Relaxed crystal structures

LiHo3S4 (Pm-3m), relaxed in r2SCAN:
{"group": "Pm-3m", "cell": {"a": 5.441}, "sites": [["Li", "1a", 0, 0, 0], ["Ho", "3c", 0, 0.5, 0.5], ["S", "1b", 0.5, 0.5, 0.5], ["S", "3d", 0.5, 0, 0]]}

HoRh3B (Pm-3m), relaxed in r2SCAN:
{"group": "Pm-3m", "cell": {"a": 4.159}, "sites": [["Ho", "1a", 0, 0, 0], ["B", "1b", 0.5, 0.5, 0.5], ["Rh", "3c", 0, 0.5, 0.5]]}

Ho3Ta5Os8 (Pm-3m), relaxed in r2SCAN:
{"group": "Pm-3m", "cell": {"a": 6.467}, "sites": [["Ho", "3c", 0, 0.5, 0.5], ["Ta", "1a", 0, 0, 0], ["Ta", "1b", 0.5, 0.5, 0.5], ["Ta", "3d", 0.5, 0, 0], ["Os", "8g", 0.2449, 0.2449, 0.2449]]}

Ho3Hf5Os8 (Pm-3m), relaxed in r2SCAN:
{"group": "Pm-3m", "cell": {"a": 6.571}, "sites": [["Ho", "3c", 0, 0.5, 0.5], ["Hf", "1a", 0, 0, 0], ["Hf", "1b", 0.5, 0.5, 0.5], ["Hf", "3d", 0.5, 0, 0], ["Os", "8g", 0.2463, 0.2463, 0.2463]]}

HoIr3B (Pm-3m), relaxed in r2SCAN:
{"group": "Pm-3m", "cell": {"a": 4.186}, "sites": [["Ho", "1a", 0, 0, 0], ["B", "1b", 0.5, 0.5, 0.5], ["Ir", "3c", 0, 0.5, 0.5]]}

HoIr3B (Pm-3m), relaxed in PBEsol:
{"group": "Pm-3m", "cell": {"a": 4.166}, "sites": [["Ho", "1a", 0, 0, 0], ["B", "1b", 0.5, 0.5, 0.5], ["Ir", "3c", 0, 0.5, 0.5]]}

Ho2Ir6B (Fm-3m), relaxed in r2SCAN:
{"group": "Fm-3m", "cell": {"a": 8.173}, "sites": [["Ho", "8c", 0.25, 0.25, 0.25], ["B", "4a", 0, 0, 0], ["Ir", "24e", 0.2585, 0, 0]]}

HoIr3 (Pm-3m), relaxed in PBEsol:
{"group": "Pm-3m", "cell": {"a": 3.989}, "sites": [["Ho", "1a", 0, 0, 0], ["Ir", "3c", 0, 0.5, 0.5]]}

Ho8Ir24B5 (Pm-3m), relaxed in r2SCAN:
{"group": "Pm-3m", "cell": {"a": 8.225}, "sites": [["Ho", "8g", 0.248, 0.248, 0.248], ["B", "1a", 0, 0, 0], ["B", "1b", 0.5, 0.5, 0.5], ["B", "3c", 0, 0.5, 0.5], ["Ir", "6e", 0.2583, 0, 0], ["Ir", "6f", 0.2497, 0.5, 0.5], ["Ir", "12h", 0.2414, 0.5, 0]]}

Ho8Os6Ir18B5 (Pm-3m), relaxed in r2SCAN:
{"group": "Pm-3m", "cell": {"a": 8.227}, "sites": [["Ho", "8g", 0.2489, 0.2489, 0.2489], ["B", "1a", 0, 0, 0], ["B", "1b", 0.5, 0.5, 0.5], ["B", "3c", 0, 0.5, 0.5], ["Ir", "6e", 0.2602, 0, 0], ["Os", "6f", 0.2508, 0.5, 0.5], ["Ir", "12h", 0.2428, 0.5, 0]]}

HoOsIr2B (P4/mmm), relaxed in r2SCAN:
{"group": "P4/mmm", "cell": {"a": 4.164, "c": 4.213}, "sites": [["Ho", "1a", 0, 0, 0], ["B", "1d", 0.5, 0.5, 0.5], ["Os", "1c", 0.5, 0.5, 0], ["Ir", "2e", 0, 0.5, 0.5]]}

Ho4Os7Si6 (Im-3m), relaxed in r2SCAN:
{"group": "Im-3m", "cell": {"a": 8.2}, "sites": [["Ho", "8c", 0.25, 0.25, 0.25], ["Os", "2a", 0, 0, 0], ["Os", "12d", 0.25, 0, 0.5], ["Si", "12e", 0.3166, 0, 0]]}

Ho8Ir24B5 (R-3m), relaxed in r2SCAN:
{"group": "R-3m", "cell": {"a": 5.812, "c": 56.954}, "sites": [["Ho", "6c", 0, 0, 0.0627], ["Ho", "6c", 0, 0, 0.1872], ["Ho", "6c", 0, 0, 0.3125], ["Ho", "6c", 0, 0, 0.4381], ["B", "6c", 0, 0, 0.247], ["B", "6c", 0, 0, 0.3725], ["B", "3b", 0, 0, 0.5], ["Ir", "18h", 0.5, 0.5, 0.0627], ["Ir", "18h", 0.5056, 0.4944, 0.1879], ["Ir", "18h", 0.5071, 0.4929, 0.3135], ["Ir", "18h", 0.5074, 0.4926, 0.4388]]}
